Relaxed point defects in SrGe2 (P-3m1)

Each is one defect in a periodic cell, named by the atoms that it adds and removes. Nearby atoms may have rearranged, and its site needn't be the most stable one. Unless it was free, the lattice is the bulk crystal's, which may come from another functional.

P in place of one Sr atom (Ge36PSr17), relaxed in r2SCAN:
54
Lattice="12.3726 0 0 -6.1863 10.715 0 24.7451 14.2866 10.3319" pbc="T T T"
P 1.219 0.418 0.031
Sr 2.023 3.401 0.016
Sr 10.325 3.526 0.022
Sr 6.175 3.591 0.03
Sr 4.129 7.177 0.001
Sr -4.19 7.301 0
Ge 4.151 9.549 2.049
Ge 8.104 9.78 2.033
Ge 14.398 5.903 2.078
Ge 6.182 5.979 2.098
Ge 10.271 5.975 2.09
Ge 12.399 9.495 2.095
Ge 2.056 13.092 2.111
Ge 6.153 13.081 2.132
Ge 10.294 13.097 2.143
Ge 10.225 8.423 2.935
Ge 6.189 8.389 3.017
Ge 8.229 4.768 3.077
Ge 12.316 4.794 3.114
Ge 16.488 4.774 3.072
Ge 14.444 8.269 3.055
Ge 4.111 11.891 3.088
Ge 12.367 11.885 3.065
Ge 8.217 12.008 3.218
Sr 16.501 7.144 5.143
Sr 14.411 10.598 5.079
Sr 12.346 14.252 5.133
Sr 20.613 7.138 5.16
Sr 18.528 10.731 5.222
Sr 22.675 10.737 5.2
Sr 16.479 14.26 5.159
Sr 20.598 14.367 5.226
Sr 18.502 17.86 5.199
Ge 26.776 12.903 7.089
Ge 18.553 13.109 7.279
Ge 22.664 13.109 7.251
Ge 24.716 16.621 7.261
Ge 20.645 16.72 7.267
Ge 14.421 20.218 7.268
Ge 18.519 20.231 7.26
Ge 22.672 20.213 7.271
Ge 16.409 16.576 7.393
Ge 20.613 11.898 8.234
Ge 24.71 11.939 8.244
Ge 28.853 11.893 8.219
Ge 26.641 15.17 8.157
Ge 18.598 15.506 8.231
Ge 24.745 19.007 8.247
Ge 22.715 15.451 8.288
Ge 16.465 19.021 8.263
Ge 20.597 19.082 8.271
Sr 28.989 14.318 10.323
Sr 33.066 14.283 10.329
Sr 24.731 21.402 10.316

P in place of one Ge atom (Ge35PSr18), relaxed in r2SCAN:
54
Lattice="12.3726 0 0 -6.1863 10.715 0 24.7451 14.2866 10.3319" pbc="T T T"
Sr 2.046 3.562 0.023
Sr 10.327 3.562 0.023
Sr 0 7.144 0.002
Sr -2.061 10.714 0.002
Sr 2.061 10.714 0.002
Sr 6.186 10.734 0.023
Ge 6.186 5.953 2.087
Ge 10.31 5.952 2.085
Ge 14.435 5.952 2.085
Ge 4.125 9.525 2.085
Ge 8.247 9.525 2.085
Ge 12.373 9.524 2.09
Ge 2.063 13.097 2.085
P 6.186 13.096 2.142
Ge 10.31 13.097 2.085
Ge 12.373 4.737 3.033
Ge 4.146 11.918 3.033
Ge 8.226 11.918 3.033
Ge 8.249 4.762 3.073
Ge 16.497 4.762 3.073
Ge 6.186 8.334 3.073
Ge 10.314 8.336 3.074
Ge 14.431 8.336 3.074
Ge 12.373 11.902 3.074
Sr 16.497 7.143 5.166
Sr 20.621 7.143 5.166
Sr 14.439 10.717 5.168
Sr 18.559 10.708 5.175
Sr 22.679 10.717 5.168
Sr 12.373 14.287 5.166
Sr 16.491 14.29 5.175
Sr 20.627 14.29 5.175
Sr 18.559 17.853 5.168
Ge 18.559 13.096 7.247
Ge 22.684 13.096 7.259
Ge 26.806 13.096 7.259
Ge 16.496 16.669 7.259
Ge 20.622 16.669 7.259
Ge 24.745 16.668 7.262
Ge 14.435 20.238 7.259
Ge 18.559 20.239 7.267
Ge 22.683 20.238 7.259
Ge 20.618 11.907 8.238
Ge 24.745 11.914 8.246
Ge 28.873 11.907 8.238
Ge 18.559 15.473 8.238
Ge 22.683 15.477 8.245
Ge 26.807 15.477 8.245
Ge 16.489 19.044 8.246
Ge 20.629 19.044 8.246
Ge 24.745 19.049 8.245
Sr 30.931 17.858 10.328
Sr 20.621 21.43 10.328
Sr 28.869 21.43 10.328
